Relaxed structures: Fm-3m KI(110) on R3m GeTe(11-20)

3 cells of KI(110) on 4 of GeTe(11-20), with [1-1-2] along [1-10-1]; the film is strained by +2.2% and −2.7% in the plane and −0.6% along its normal. The learned potential PET-MAD placed the film on the substrate, for up to three pairs of terminations. DFT then relaxed up to 6 Å on each side of the interface, with the rest of the substrate held and the rest of the film rigid, and the same atoms of each slab alone.

The strained slab of Fm-3m KI(110) alone (24 I and 24 K atoms), relaxed in r2SCAN+rVV10:
48
Lattice="8.639 0 0 0.562 12.0039 0 0 0 30.24" pbc="T T F"
I 0.724 0.917 6.509
I 3.79 4.925 6.511
I 6.86 8.924 6.516
K 6.58 2.925 6.639
K 1.008 6.924 6.644
K 4.076 10.924 6.639
K 2.249 2.927 8.908
K 5.318 6.928 8.926
K 8.385 10.936 8.921
I 5.034 0.928 8.979
I 8.103 4.929 8.983
I 2.531 8.932 8.982
I 0.705 0.934 11.429
K 6.558 2.934 11.429
I 3.772 4.935 11.429
K 0.986 6.935 11.429
I 6.839 8.936 11.429
K 4.053 10.937 11.429
I 5.024 0.934 13.893
K 2.238 2.934 13.893
I 8.091 4.935 13.893
K 5.305 6.935 13.893
I 2.519 8.936 13.893
K 8.372 10.937 13.893
I 0.705 0.934 16.357
K 6.558 2.934 16.357
I 3.772 4.935 16.357
K 0.986 6.935 16.357
I 6.839 8.936 16.357
K 4.053 10.937 16.357
I 5.024 0.934 18.822
K 2.238 2.934 18.822
I 8.091 4.935 18.822
K 5.305 6.935 18.822
I 2.519 8.936 18.822
K 8.372 10.937 18.822
I 0.715 0.929 21.279
K 6.569 2.932 21.323
I 3.782 4.93 21.279
K 0.997 6.933 21.323
I 6.849 8.931 21.279
K 4.064 10.934 21.323
K 2.256 2.925 23.608
K 5.323 6.926 23.608
K 8.39 10.928 23.608
I 5.04 0.925 23.731
I 8.107 4.926 23.731
I 2.536 8.928 23.731
